Relaxed structures: amorphous SiO2/HfO2 with an oxide layer of 75% Ga and 25% Ac

Each slab has the added oxide between SiO2 below and HfO2 above. Learned potentials melted, quenched and relaxed it. DFT then relaxed only its middle, for up to 12 steps.

A slab (Ac2Ga6Hf24O108Si24), relaxed in r2SCAN:
164
Lattice="10.5 0 0 0 10.5 0 0 0 29" pbc="T T F"
O 7.487 4.775 5.239
O 4.785 4.361 5.348
O 6.222 2.207 5.511
O 2.153 3.563 5.708
O 9.976 4.324 5.673
O 9.567 6.902 5.704
Si 6.265 3.812 5.797
O 1.538 8.068 5.924
O 0.274 1.742 5.998
Si 8.825 5.439 6.002
O 9.984 9.557 6.093
O 6.051 10.086 6.071
O 8.296 1.01 6.165
Si 0.625 3.317 6.242
Si 3.409 4.463 6.231
O 2.889 5.972 6.253
O 4.306 8.141 6.328
Si 10.488 8.053 6.442
Si 6.728 1.001 6.495
Si 9.77 0.587 6.586
Si 2.859 7.511 6.693
Si 5.507 8.925 7.074
O 6.395 3.799 7.418
O 8.242 5.737 7.489
O 6.797 7.999 7.512
O 0.604 3.731 7.797
O 3.838 4.085 7.765
O 6.477 1.127 8.123
O 0.049 7.833 8.094
O 9.853 0.628 8.193
Si 7.15 6.618 8.306
O 2.609 7.785 8.277
Si 5.287 4.387 8.427
O 4.895 9.647 8.393
O 5.663 5.964 8.493
Si 1.277 8.209 9.068
Si 5.797 0.138 9.298
Si 0.665 3.552 9.408
Si 0.282 0.589 9.51
O 1.251 9.786 9.461
O 1.12 1.992 9.697
O 7.749 6.843 9.769
O 9.686 3.793 10.025
O 5.341 3.905 9.966
O 7.002 9.898 10.155
O 1.592 4.559 10.298
O 3.691 5.933 10.341
O 1.19 7.19 10.298
O 4.727 0.515 10.476
O 9.786 0.461 10.754
Si 2.168 6.015 10.837
Si 4.749 4.935 11.131
Si 7.392 6.496 11.308
Si 9.218 3.951 11.573
O 5.897 6.001 11.593
Si 7.141 9.47 11.722
O 8.31 5.254 11.761
O 3.26 8.991 11.84
O 8.53 2.524 11.945
Si 4.302 10.29 11.914
O 7.648 7.952 12.023
Si 9.237 1.067 12.143
O 4.043 4.123 12.285
O 2.268 6.501 12.407
O 5.714 9.627 12.488
O 10.497 4.2 12.571
O 8.089 10.487 12.581
O 3.75 0.876 12.9
Si 2.77 7.947 13.008
O 10.466 1.188 13.169
Ac 2.39 2.721 13.235
O 9.843 6.414 13.925
O 1.54 8.493 14.009
Si 10.222 4.865 14.097
O 3.864 7.814 14.19
O 9.055 4.003 14.721
Ga 10.35 7.916 14.725
O 1.196 4.575 14.761
Ga 0.085 0.546 14.907
O 9.514 9.505 14.955
O 1.889 1.037 15.174
Ac 6.823 9.55 15.355
O 3.549 3.307 15.691
Hf 2.697 8.083 15.829
O 7.078 1.503 15.991
Ga 8.282 2.97 15.969
O 9.906 1.715 16.099
Ga 2.368 4.691 16.133
O 0.688 7.412 16.314
O 7.04 7.477 16.318
O 6.871 4.281 16.406
O 3.328 6.265 16.391
O 3.611 9.688 16.433
Ga 5.212 3.587 16.503
Hf 2.921 1.062 16.84
O 5.92 10.068 17.632
O 4.919 2.127 17.691
O 1.362 10.383 17.683
O 1.698 2.346 17.845
O 1.577 4.941 17.795
Hf 6.764 6.297 17.806
O 8.666 0.072 17.95
O 8.619 2.755 17.862
O 4.937 4.875 17.908
O 8.819 5.65 17.961
Hf 6.916 1.298 18.076
Hf 10.333 1.409 18.1
Hf 0.181 6.478 18.143
Ga 3.536 6.268 18.348
O 4.98 7.387 18.471
O 2.152 7.548 18.522
O 7.286 7.96 19.105
O 10.278 8.11 19.186
Hf 5.391 9.144 19.297
Hf 8.634 4.099 19.416
Hf 1.622 9.302 19.363
Hf 1.709 3.678 19.487
Hf 8.67 9.29 19.479
O 6.832 2.705 19.569
O 10.361 2.782 19.627
Hf 5.023 3.618 19.554
O 3.512 9.987 19.675
O 6.928 5.248 19.832
O 6.922 0.011 19.927
O 10.475 0.073 19.896
O 3.37 2.643 19.889
O 3.354 5.231 19.893
O 0.017 5.309 19.883
O 1.688 4.104 21.547
O 5.19 4.1 21.546
O 8.685 4.102 21.544
O 5.186 9.352 21.545
O 8.687 9.351 21.548
O 1.692 9.353 21.551
O 1.688 1.381 21.743
O 5.186 1.38 21.744
O 8.687 1.378 21.742
O 1.688 6.631 21.742
O 5.188 6.629 21.739
O 8.688 6.63 21.742
Hf 3.437 0.266 22.033
Hf 6.935 0.267 22.03
Hf 10.437 0.268 22.032
Hf 3.438 5.517 22.028
Hf 6.937 5.517 22.028
Hf 10.437 5.519 22.029
Hf 1.687 2.854 23.132
Hf 5.187 2.854 23.133
Hf 8.686 2.855 23.13
Hf 1.689 8.102 23.134
Hf 5.188 8.104 23.13
Hf 8.688 8.104 23.133
O 3.438 4.149 23.504
O 6.937 4.151 23.506
O 10.434 4.151 23.503
O 3.441 9.399 23.51
O 6.935 9.4 23.504
O 10.436 9.399 23.508
O 3.435 1.707 23.559
O 6.938 1.708 23.554
O 10.437 1.709 23.557
O 3.439 6.956 23.555
O 6.938 6.958 23.554
O 10.439 6.958 23.556

A slab (Ac2Ga6Hf24O108Si24), relaxed in r2SCAN:
164
Lattice="10.5 0 0 0 10.5 0 0 0 29" pbc="T T F"
O 8.751 1.072 5.246
O 0.899 1.515 5.362
O 9.747 3.645 5.453
O 7.981 8.925 5.523
O 6.188 0.344 5.723
O 9.071 6.394 5.73
O 3.649 1.097 5.777
Si 9.928 2.061 5.833
Si 7.746 10.481 5.963
O 7.373 4.471 6.102
Si 8.949 4.845 6.235
Si 2.13 1.106 6.361
Si 8.864 7.868 6.405
O 10.311 8.581 6.484
Si 5.07 1.144 6.576
O 5.533 2.681 6.742
O 1.906 10.106 6.938
Si 6.373 3.944 7.253
O 9.815 1.931 7.462
O 2.064 2.247 7.494
O 8.029 0.079 7.569
O 5.334 5.141 7.593
Si 0.784 9.171 7.621
O 9.45 4.824 7.792
O 8.181 7.773 7.89
O 4.922 0.519 8.076
O 1.421 7.861 8.306
Si 9.256 0.728 8.401
O 7.304 3.575 8.546
O 10.433 10.126 8.633
O 3.167 4.187 8.743
Si 4.35 5.271 8.862
O 3.718 6.763 8.941
Si 2.384 2.801 8.958
Si 8.445 4.592 9.076
Si 2.705 7.939 9.367
Si 4.29 0.306 9.515
Si 8.362 7.536 9.479
O 3.447 9.395 9.518
O 3.325 1.62 9.728
O 7.868 5.991 9.68
O 8.418 0.766 9.87
O 1.127 2.966 9.947
O 9.873 7.575 10.036
O 9.187 3.76 10.206
O 5.243 5.03 10.18
O 7.501 8.715 10.215
O 5.674 0.189 10.421
Si 7.263 10.294 10.583
O 0.674 5.39 10.827
O 1.979 7.633 10.765
Si 0.148 3.88 10.852
Si 0.518 6.995 11.053
Si 5.445 4.734 11.752
O 6.623 3.728 12.134
O 3.983 4.144 12.195
O 7.49 10.438 12.232
O 10.345 3.315 12.34
O 0.177 7.372 12.533
O 5.721 6.139 12.559
O 2.113 2.685 13.423
Si 3.555 3.434 13.569
Ac 7.744 2.506 13.71
Si 7.501 9.601 13.662
Si 0.574 3.046 13.794
O 8.183 6.256 13.764
Si 6.607 6.648 13.803
O 6.538 8.298 13.77
Ga 9.58 7.453 13.908
O 9.021 9.225 14.045
O 4.645 2.342 14.054
O 10.225 1.796 14.376
O 7.042 0.244 14.733
O 0.394 4.391 14.665
O 3.413 4.527 14.743
O 3.672 10.157 14.716
O 3.904 7.414 15.059
O 6.091 5.862 15.204
O 0.211 7.501 15.332
Ga 3.892 1.359 15.427
Ac 0.656 10.324 15.609
Si 3.868 8.883 15.686
O 8.321 3.469 16.032
Hf 3.918 5.737 16.128
Hf 0.211 5.676 16.165
O 2.297 1.75 16.263
Ga 7.449 5.12 16.269
Ga 6.43 10.461 16.473
O 5.33 1.448 16.579
O 5.224 9.025 16.633
O 8.788 6.249 16.693
O 2.565 9.009 16.664
O 2.061 6.119 16.762
O 7.697 9.756 17.605
O 0.06 1.388 17.735
O 0.279 4.043 17.685
O 3.748 4.071 17.712
O 6.458 4.55 17.707
O 0.141 9.18 17.848
Hf 9.033 2.777 17.903
O 3.942 6.94 18.029
O 7.266 1.802 18.058
Hf 1.974 2.619 18.149
O 0.137 6.727 18.182
O 6.997 7.191 18.238
Hf 1.857 7.877 18.185
Hf 8.886 7.971 18.289
Hf 5.381 2.711 18.366
Ga 5.392 8.038 18.456
O 3.663 1.577 18.64
O 8.8 4.213 19.311
O 5.351 9.631 19.344
O 2.18 9.531 19.413
Hf 0.171 0.107 19.459
Hf 7.31 0.257 19.481
Hf 0.16 5.232 19.526
Hf 3.688 5.345 19.515
Hf 7.031 5.487 19.492
O 1.953 4.202 19.602
Ga 3.733 0.048 19.693
O 8.918 9.383 19.78
O 9.022 1.468 19.87
O 1.526 1.589 19.895
O 5.356 4.196 19.858
O 1.992 6.718 19.931
O 8.878 6.662 19.944
O 5.719 1.542 20.017
O 5.367 6.741 20.031
O 0.174 0.313 21.607
O 3.676 0.308 21.605
O 7.18 0.307 21.605
O 0.182 5.564 21.612
O 3.674 5.556 21.609
O 7.175 5.557 21.607
O 0.177 2.841 21.798
O 3.677 2.834 21.802
O 7.179 2.833 21.801
O 0.179 8.089 21.801
O 3.677 8.083 21.803
O 7.179 8.083 21.802
Hf 1.925 1.722 22.087
Hf 5.427 1.72 22.089
Hf 8.929 1.721 22.09
Hf 1.927 6.97 22.096
Hf 5.427 6.97 22.092
Hf 8.929 6.972 22.091
Hf 0.178 4.307 23.193
Hf 3.676 4.305 23.192
Hf 7.178 4.305 23.19
Hf 0.178 9.559 23.191
Hf 3.678 9.557 23.189
Hf 7.179 9.556 23.19
O 5.427 0.349 23.561
O 8.926 0.35 23.565
O 1.926 0.351 23.56
O 1.925 3.157 23.616
O 5.428 3.157 23.615
O 8.929 3.158 23.618
O 1.928 5.6 23.572
O 5.426 5.598 23.565
O 8.925 5.599 23.562
O 1.928 8.411 23.619
O 5.428 8.408 23.616
O 8.929 8.408 23.618

A slab (Ac2Ga6Hf24O108Si24), relaxed in r2SCAN:
164
Lattice="10.5 0 0 0 10.5 0 0 0 30" pbc="T T F"
O 8.5 3.417 5.39
O 6.526 1.433 5.908
Si 7.221 2.867 6.309
O 3.839 0.305 6.478
O 5.876 3.805 6.522
Si 9.366 3.855 6.779
Si 5.399 0.698 6.874
O 9.153 5.465 6.931
O 0.466 3.497 6.999
O 6.089 9.77 7.142
O 1.533 9.385 7.329
Si 2.679 0.043 7.625
O 3.312 3.668 7.622
O 8.234 2.994 7.661
O 7.688 7.738 7.72
Si 4.943 3.433 7.833
O 1.906 1.447 7.857
Si 1.785 3.06 7.924
O 5.182 1.82 8.064
Si 8.811 6.591 8.052
O 10.291 7.312 8.244
Si 6.584 8.789 8.309
Si 1.046 8.331 8.508
O 5.242 8.067 8.932
O 5.672 4.279 9.012
O 2.461 7.602 8.951
O 3.459 9.999 8.971
O 8.081 5.749 9.25
O 1.367 3.552 9.42
O 7.314 9.8 9.358
Si 3.756 8.474 9.503
O 0.505 9.265 9.722
Si 6.784 5 9.976
O 3.306 5.02 10.627
O 7.376 1.547 10.677
Si 2.336 3.719 10.697
Si 7.644 10.439 10.819
O 3.225 2.388 10.87
O 5.801 5.888 10.942
O 9.238 0.084 11.085
O 7.343 4.027 11.145
O 3.731 8.327 11.084
O 9.667 3.181 11.239
Si 0.083 9.727 11.195
Si 8.128 2.674 11.516
Si 4.515 5.232 11.714
O 10.397 5.837 11.793
O 10.046 8.343 11.843
O 6.905 9.652 12.028
O 1.246 10.457 12.025
O 1.489 3.866 12.078
Si 10.444 4.266 12.146
O 5.18 1.183 12.164
Si 4.044 2.268 12.273
O 4.687 3.794 12.487
Si 0.284 7.182 12.606
Si 3.45 7.798 12.586
O 4.114 6.336 12.816
O 1.849 7.518 12.851
Ga 5.428 10.113 12.984
O 8.201 2.25 13.129
O 3.052 1.799 13.491
O 4.162 8.904 13.495
O 9.771 4.201 13.66
Ga 1.255 0.435 13.784
O 10.016 7.107 14.071
Si 9.384 2.638 14.188
O 0.324 1.96 14.264
O 10.363 9.799 14.361
O 5.364 0.364 14.85
Si 10.096 8.44 15.077
Ga 3.737 1.381 15.171
O 2.448 0.02 15.259
Ac 8.085 5.64 15.255
O 8.912 2.918 15.708
O 5.686 5.703 15.829
O 3.525 3.012 15.978
O 8.75 8.27 15.958
O 0.843 8.068 16.086
Si 5.859 10.294 16.296
O 6.36 2.985 16.387
O 3.585 7.816 16.391
Ga 4.932 4.074 16.512
O 6.17 8.707 16.485
Ga 2.37 9.134 16.462
O 7.335 0.357 16.733
Ac 1.056 3.403 16.719
O 9.787 5.527 16.704
Hf 5.075 7.027 17.207
O 4.679 0.323 17.314
O 1.154 1.173 17.397
Ga 0.356 6.807 17.421
Hf 7.831 2.297 17.458
O 1.724 5.691 17.845
Hf 8.091 9.058 17.76
O 4.468 5.12 18.007
O 7.328 6.96 18.082
O 1.961 9.077 18.295
O 9.583 2.973 18.43
O 9.162 0.089 18.457
O 7.256 4.263 18.491
O 9.932 8.057 18.522
Hf 0.613 0.181 18.886
O 2.615 3.386 18.871
O 6.394 9.41 19.02
O 6.57 1.827 19.074
Si 7.746 5.696 19.075
Hf 5.015 0.431 19.319
O 4.239 7.331 19.306
Hf 2.93 5.355 19.394
O 2.901 0.397 19.714
O 9.274 5.719 19.717
Hf 2.733 8.634 20.118
O 6.628 5.94 20.25
O 1.624 6.898 20.242
O 0.622 1.679 20.322
Hf 9.918 3.394 20.298
Hf 6.117 3.482 20.257
Hf 6.203 7.931 20.401
Hf 2.615 2.321 20.485
Hf 10.085 7.556 20.46
O 4.664 1.968 20.583
O 8.162 8.384 20.627
O 4.356 4.458 20.824
O 0.839 9.302 20.778
O 1.171 4.224 20.856
O 4.633 9.377 20.855
O 8.014 3.732 20.957
O 2.773 2.925 22.508
O 6.27 2.929 22.511
O 9.776 2.932 22.506
O 2.775 8.176 22.499
O 6.275 8.18 22.503
O 9.774 8.182 22.507
O 2.776 0.203 22.701
O 6.277 0.208 22.696
O 9.776 0.208 22.694
O 2.774 5.451 22.695
O 6.276 5.455 22.698
O 9.773 5.459 22.704
Hf 1.021 4.34 22.99
Hf 4.524 4.336 22.989
Hf 8.025 4.343 22.992
Hf 1.025 9.591 22.985
Hf 4.526 9.59 22.985
Hf 8.026 9.591 22.986
Hf 2.775 1.674 24.092
Hf 6.276 1.673 24.091
Hf 9.776 1.675 24.088
Hf 2.776 6.924 24.083
Hf 6.276 6.927 24.087
Hf 9.775 6.929 24.092
O 1.024 0.525 24.514
O 4.528 0.527 24.513
O 8.026 0.526 24.514
O 1.021 2.967 24.464
O 4.521 2.969 24.468
O 8.027 2.967 24.462
O 1.027 5.778 24.515
O 4.525 5.777 24.509
O 8.023 5.779 24.52
O 1.027 8.219 24.458
O 4.524 8.219 24.457
O 8.024 8.221 24.46

A slab (Ac2Ga6Hf24O108Si24), relaxed in r2SCAN:
164
Lattice="10.5 0 0 0 10.5 0 0 0 29" pbc="T T F"
O 1.021 2.878 5.425
O 8.848 3.365 5.405
O 9.662 0.844 5.556
O 3.728 3.622 5.591
O 1.872 5.429 5.612
O 8.555 5.945 5.635
O 8.934 8.699 5.553
O 5.6 1.878 5.893
Si 10.038 2.383 5.945
O 6.349 4.383 5.887
Si 2.183 3.877 6.021
Si 7.954 4.515 6.151
O 3.03 7.819 6.239
Si 5.149 3.364 6.339
Si 8.817 10.15 6.287
Si 9.135 7.288 6.354
O 4.617 9.996 6.408
O 7.244 10.468 6.404
O 0.26 7.228 6.532
Si 1.817 6.752 6.567
Si 5.798 0.552 6.784
Si 4.233 8.568 7.074
O 5.679 7.827 7.269
O 10.024 2.492 7.573
O 2.139 3.711 7.642
O 8.223 7.359 7.713
O 8.171 4.303 7.767
O 9.385 9.998 7.789
O 4.959 3.397 7.967
O 2.187 6.271 8.079
O 5.723 0.973 8.366
Si 6.803 7.678 8.438
Si 9.48 3.697 8.515
O 0.044 4.913 8.617
O 3.749 8.803 8.588
O 1.15 9.013 8.586
Si 1.66 4.864 8.674
Si 5.298 2.346 9.143
Si 10.202 9.527 9.07
O 7.074 9.064 9.296
O 6.255 6.599 9.501
Si 2.45 9.084 9.498
O 2.507 0.12 9.966
O 10.323 0.384 9.958
O 9.064 3.142 9.962
O 6.262 3.244 10.078
O 4.192 1.905 10.227
O 2.258 4.574 10.151
O 9.874 8.335 10.181
O 2.006 8.189 10.806
Si 7.198 9.346 10.9
Si 3.212 0.977 11.106
Si 6.1 6.885 11.101
O 4.717 7.713 11.442
Si 0.482 8.229 11.418
O 8.306 10.345 11.433
Si 9.832 0.325 11.497
O 5.847 10.034 11.458
Si 9.067 3.173 11.577
Si 6.153 3.87 11.568
O 7.304 7.871 11.584
Ga 2.91 3.88 11.7
O 6.341 5.468 11.773
O 2.37 2.078 11.966
O 9.996 4.428 11.986
O 9.791 1.814 12.109
O 7.559 3.284 12.201
O 0.251 9.664 12.234
O 3.564 10.303 12.244
O 4.687 3.69 12.264
O 0.284 6.933 12.345
Si 4.773 9.15 12.3
Si 0.354 5.409 12.923
O 1.951 4.914 13.054
O 5.049 8.721 13.797
Ac 2.33 1.146 14.438
O 10.344 5.331 14.437
O 4.771 1.798 14.605
O 10.496 1.201 14.74
O 7.333 0.117 15.027
O 8.062 3.211 15.046
Ga 2.418 5.203 15.045
O 4.138 6.056 15.02
Hf 8.747 1.397 15.423
Ac 5.496 3.937 15.383
Ga 8.89 4.809 15.398
O 7.417 5.907 15.505
Ga 5.699 0.632 15.639
O 2.54 3.442 15.581
Hf 4.875 7.887 15.625
O 1.685 9.464 15.661
O 1.711 6.637 15.98
O 4.38 9.86 16.065
Ga 0.605 8.105 16.198
O 6.313 7.873 16.972
O 9.478 7.748 17.058
O 6.172 1.745 17.155
O 9.228 4.879 17.246
O 3.647 1.323 17.446
O 8.91 1.649 17.409
O 3.774 7.904 17.424
Hf 7.661 6.377 17.495
Hf 2.736 9.939 17.452
O 6.7 4.461 17.635
O 3.889 4.681 17.565
O 1.35 4.678 17.661
O 1.227 0.858 17.792
Hf 2.421 2.951 17.861
Hf 2.391 6.379 18.038
O 1.359 8.416 18.045
Ga 7.502 2.793 18.127
Hf 5.08 1.155 18.968
Hf 10.159 1.273 18.964
Hf 10.294 4.665 18.977
Hf 10.13 8.046 19.043
Hf 5.175 8.216 18.986
O 6.119 9.947 19.015
Hf 5.18 4.656 19.105
O 6.233 6.471 19.083
O 0.885 2.909 19.241
O 0.885 6.39 19.391
O 8.842 6.454 19.364
O 3.579 9.874 19.365
O 9.389 9.91 19.403
O 6.173 2.811 19.479
O 3.639 2.958 19.485
O 8.874 3.022 19.461
O 3.724 6.411 19.552
O 4.819 1.181 21.144
O 10.066 1.178 21.125
O 4.816 4.679 21.144
O 10.066 4.673 21.129
O 4.819 8.175 21.143
O 10.066 8.178 21.127
O 2.29 1.177 21.331
O 7.537 1.174 21.328
O 2.292 4.673 21.334
O 7.537 4.675 21.322
O 2.293 8.178 21.333
O 7.538 8.174 21.319
Hf 3.408 2.925 21.63
Hf 8.655 2.925 21.607
Hf 3.409 6.426 21.627
Hf 8.657 6.425 21.606
Hf 3.407 9.928 21.626
Hf 8.655 9.924 21.605
Hf 0.814 1.175 22.715
Hf 6.073 1.173 22.726
Hf 0.818 4.672 22.716
Hf 6.074 4.674 22.723
Hf 0.818 8.176 22.714
Hf 6.075 8.172 22.721
O 4.779 2.929 23.103
O 7.222 2.926 23.139
O 10.024 2.924 23.081
O 1.964 6.425 23.143
O 4.778 6.426 23.103
O 7.223 6.425 23.137
O 10.025 6.426 23.081
O 1.963 9.925 23.147
O 4.778 9.928 23.098
O 7.221 9.919 23.14
O 10.022 9.93 23.08
O 1.966 2.922 23.151

A slab (Ac2Ga6Hf24O108Si24), relaxed in r2SCAN:
164
Lattice="10.5 0 0 0 10.5 0 0 0 29" pbc="T T F"
O 0.058 4.29 5.282
O 0.013 8.662 5.274
O 9.067 2.102 5.39
O 8.322 10.027 5.353
O 1.52 6.485 5.524
O 8.272 7.332 5.548
O 2.605 4.09 5.647
O 2.578 8.879 5.614
O 6.614 1.457 5.671
O 8.034 4.657 5.744
Si 9.034 8.709 5.923
Si 8.101 0.973 6.026
Si 9.26 3.594 5.951
Si 1.323 4.971 6.021
Si 1.286 8.006 6.002
O 4.821 10.1 6.037
O 4.25 2.17 6.131
O 4.728 7.453 6.168
Si 5.319 1.043 6.527
O 4.949 4.838 6.469
Si 3.943 8.838 6.464
Si 3.852 3.66 6.559
Si 8.076 6.075 6.551
Si 5.199 6.271 7.174
O 6.773 6.34 7.435
O 9.126 8.83 7.548
O 8.233 0.871 7.649
O 9.481 3.463 7.568
O 1.112 4.947 7.65
O 9.29 6.03 7.632
O 1.049 8.034 7.615
O 3.565 8.89 8.043
O 5.707 0.946 8.117
O 3.523 3.583 8.119
Si 10.117 4.784 8.272
O 4.507 6.543 8.621
Si 10.39 8.672 8.55
Si 7.152 0.854 8.868
O 1.491 1.993 8.896
O 0.22 10.192 8.955
Si 2.908 2.67 9.262
Si 3.843 7.894 9.291
O 7.113 9.87 9.576
O 10.013 4.618 9.843
Si 0.925 0.759 9.917
O 7.319 2.035 9.886
O 10.405 7.751 9.893
O 2.549 7.466 10.146
O 4.76 8.743 10.357
O 3.731 2.624 10.558
O 2.189 0.183 10.666
Si 6.315 9.126 10.762
O 10.304 1.404 10.88
Si 1.132 7.407 10.935
O 6.981 7.674 11.031
Si 10.067 5.002 11.417
O 0.928 5.9 11.537
Ac 6.049 2.585 11.754
O 8.88 6.026 11.792
O 1.146 8.48 12.147
O 6.221 10.09 12.086
Si 9.875 1.96 12.34
O 9.988 3.613 12.255
Si 7.955 7.259 12.255
O 8.716 8.669 12.632
Ac 3.256 10.123 12.648
O 8.373 1.417 12.714
O 6.905 4.193 13.147
O 4.325 1.88 13.315
O 0.466 1.326 13.398
Ga 7.761 10.256 13.407
O 7.122 6.811 13.552
Hf 0.026 8.809 13.835
O 4.817 5.66 13.864
Si 6.434 5.404 14.035
O 4.054 8.243 14.147
O 10.39 7.03 14.553
O 1.663 9.437 14.731
Si 4.045 6.724 14.806
O 9.185 10.046 14.784
Si 3.939 2.054 14.864
O 6.625 10.109 14.909
O 2.457 2.771 15.008
Ga 0.832 1.833 15.124
O 2.638 6.093 15.242
O 3.833 0.478 15.306
O 0.069 3.476 15.581
O 6.716 5.207 15.63
Hf 4.908 9.316 15.758
O 4.798 2.889 15.92
O 8.106 7.803 16.043
O 4.993 7.18 16.091
Ga 7.99 9.695 16.267
Hf 1.942 4.54 16.352
Hf 9.879 6.909 16.409
O 0.949 0.705 16.623
Ga 1.798 9.53 16.581
O 7.66 2.602 16.726
Ga 9.207 3.572 16.768
Ga 6.174 3.733 16.808
O 8.716 5.299 17.246
O 0.321 8.501 17.175
Hf 6.728 6.806 17.274
O 6.226 9.141 17.281
O 0.637 5.58 17.44
O 3.519 9.337 17.389
O 3.542 4.724 17.535
O 1.823 2.92 17.665
O 8.7 10.402 17.871
O 6.037 5.096 18.089
O 9.687 2.631 18.321
O 5.694 2.411 18.36
Hf 3.712 2.664 18.413
Hf 0.778 1.437 18.546
O 8.486 7.325 18.517
Hf 7.663 1.766 18.725
O 5.428 7.36 18.897
Hf 9.766 8.894 19.108
Hf 4.99 9.274 19.079
Hf 4.26 5.66 19.203
Hf 9.621 5.688 19.208
O 2.807 1.152 19.283
O 6.423 0.151 19.465
O 0.756 10.135 19.496
O 7.73 3.674 19.682
O 0.244 7.231 19.709
O 3.372 3.85 19.938
O 2.867 6.727 19.954
O 8.638 1.228 20.519
O 0.694 1.876 20.72
O 3.75 9.502 20.707
O 0.356 4.893 20.76
O 8.69 6.122 20.949
O 8.862 8.952 21.004
O 5.273 5.336 21.065
O 6.178 8.71 21.146
Hf 2.066 0.159 21.346
Hf 1.781 3.505 21.311
Hf 6.765 3.817 21.331
Hf 7.207 0.056 21.413
O 6.07 1.895 21.486
Hf 1.673 6.766 21.568
O 1.215 8.735 21.682
O 3.094 2.055 21.837
Hf 7.344 7.239 22.093
Hf 9.764 1.741 22.256
O 2.709 4.961 22.317
O 8.398 3.236 22.378
Hf 9.553 5.048 22.473
Hf 4.552 8.876 22.549
Hf 9.937 9.019 22.715
O 7.275 5.312 22.78
O 3.256 7.289 22.775
O 8.587 0.197 22.922
O 0.585 0.291 22.867
Hf 4.679 1.646 22.919
O 0.361 3.429 22.899
Hf 4.563 5.549 22.88
O 0.136 6.708 22.959
O 5.871 10.456 23.039
O 3.358 10.438 23.079
O 5.641 7.262 23.313
O 5.01 3.596 23.394
O 8.403 7.997 23.486

A slab (Ac2Ga6Hf24O108Si24), relaxed in r2SCAN:
164
Lattice="10.5 0 0 0 10.5 0 0 0 29" pbc="T T F"
O 4.976 3.59 5.396
O 7.311 4.863 5.448
O 5.118 6.359 5.456
O 6.064 8.851 5.508
O 5.819 0.955 5.597
O 8.28 0.032 5.729
O 8.697 2.614 5.702
O 0.345 1.408 5.775
O 3.318 1.573 5.874
Si 5.746 4.946 5.912
Si 4.845 2.131 6.148
O 3.46 8.271 6.111
Si 6.719 10.214 6.133
O 9.864 5.05 6.205
Si 5.002 7.804 6.186
Si 9.296 1.217 6.278
Si 8.514 4.124 6.26
Si 1.825 1.175 6.452
O 1.703 10.051 6.458
O 1.164 7.209 6.663
Si 2.095 8.552 6.938
Si 0.31 5.913 7.237
O 5.679 4.941 7.545
O 1.847 2.175 7.74
O 5.481 2.404 7.658
O 7.958 3.794 7.756
O 5.318 7.782 7.786
O 6.62 9.999 7.77
O 9.252 0.925 7.908
O 1.253 4.799 7.97
Si 6.4 3.652 8.229
O 9.771 6.56 8.263
O 2.117 8.838 8.537
Si 1.799 3.466 8.719
Si 5.643 9.071 8.719
O 8.858 8.914 8.937
O 4.357 10.012 9.037
Si 8.878 0.039 9.181
O 3.177 3.83 9.509
Si 9.245 7.426 9.486
Si 2.894 9.71 9.716
O 7.59 0.777 9.795
O 0.765 2.846 9.844
O 6.579 3.396 9.787
O 2.108 0.567 10.217
O 8.073 6.507 10.159
O 6.248 8.752 10.216
O 10.086 0.051 10.301
Si 7.087 2.084 10.628
O 10.391 7.843 10.605
Si 1.272 1.79 10.959
Si 2.941 4.052 11.124
O 3.211 9.036 11.162
O 1.634 4.94 11.264
O 5.793 1.634 11.412
Si 10.019 9.284 11.357
O 8.38 2.534 11.482
O 2.614 2.526 11.71
Si 7.856 6.033 11.732
Si 6.898 8.745 11.726
O 8.454 9.191 11.723
O 4.251 4.598 11.891
O 0.259 1.72 12.216
O 6.907 4.751 12.184
O 9.343 5.897 12.296
O 6.916 7.236 12.32
Ga 0.649 5.907 12.406
Ga 2.163 8.71 12.64
O 0.527 9.474 12.559
Ac 4.329 0.806 12.824
Si 9.246 2.094 12.771
Si 5.486 4.45 12.925
O 2.084 6.96 12.924
O 6.219 9.68 12.876
O 8.569 0.929 13.606
O 5.312 3.001 13.729
O 9.364 3.396 13.717
O 3.028 9.511 14.113
O 0.681 5.274 14.204
O 5.323 5.539 14.151
Ga 7.391 10.269 14.323
Si 9.819 4.54 14.733
O 8.65 5.685 14.924
O 8.34 8.923 15.018
Ac 2.821 6.266 15.114
Ga 6.837 5.604 15.271
O 0.922 8.141 15.309
O 6.137 0.522 15.527
Ga 4.834 3.035 15.546
O 3.071 3.469 15.479
Ga 1.973 9.695 15.591
Hf 9.584 7.79 15.932
O 10.291 3.885 16.123
O 6.334 3.976 16.143
O 1.538 0.947 16.201
O 6.692 7.016 16.325
Hf 1.516 3.292 16.825
O 2.135 5.269 17.207
O 9.575 6.388 17.339
O 4.734 2.146 17.397
O 2.22 9.267 17.4
Hf 5.979 0.315 17.524
O 9.908 9.204 17.482
O 4.792 9.077 17.551
O 0.044 2.066 17.899
Hf 0.777 0.166 17.968
O 4.987 5.589 17.966
Hf 6.148 3.716 18.145
Hf 6.11 7.556 18.094
O 7.248 9.419 18.185
O 7.248 1.828 18.297
O 2.366 3.364 18.723
O 7.873 4.208 18.864
Hf 3.235 5.42 18.951
Hf 9.258 5.743 19.123
Hf 3.41 8.954 19.11
Hf 9.058 2.36 19.173
O 7.713 7.142 19.245
O 2.498 7.199 19.159
Hf 8.887 8.897 19.239
Hf 3.607 1.929 19.307
O 2.267 0.389 19.351
O 4.937 0.377 19.527
O 9.814 0.325 19.612
O 4.829 3.672 19.688
O 10.205 3.966 19.72
O 4.931 7.606 19.737
O 10.213 7.452 19.755
O 3.68 2.131 21.331
O 8.931 2.127 21.33
O 3.683 5.624 21.326
O 8.93 5.629 21.326
O 3.68 9.14 21.323
O 8.929 9.139 21.322
O 0.956 2.129 21.529
O 6.206 2.126 21.52
O 0.953 5.626 21.523
O 6.204 5.622 21.526
O 0.953 9.131 21.519
O 6.202 9.126 21.523
Hf 5.087 0.376 21.811
Hf 10.337 0.379 21.814
Hf 5.087 3.873 21.817
Hf 10.339 3.876 21.817
Hf 5.093 7.374 21.813
Hf 10.34 7.379 21.81
Hf 2.424 2.127 22.917
Hf 7.671 2.123 22.912
Hf 2.425 5.626 22.908
Hf 7.675 5.623 22.911
Hf 2.424 9.131 22.907
Hf 7.675 9.128 22.908
O 1.271 0.376 23.341
O 3.713 0.379 23.285
O 6.52 0.376 23.337
O 8.962 0.376 23.287
O 1.275 3.88 23.343
O 3.715 3.878 23.289
O 6.523 3.872 23.341
O 8.963 3.878 23.285
O 1.278 7.379 23.331
O 3.717 7.38 23.278
O 6.528 7.374 23.337
O 8.967 7.38 23.279
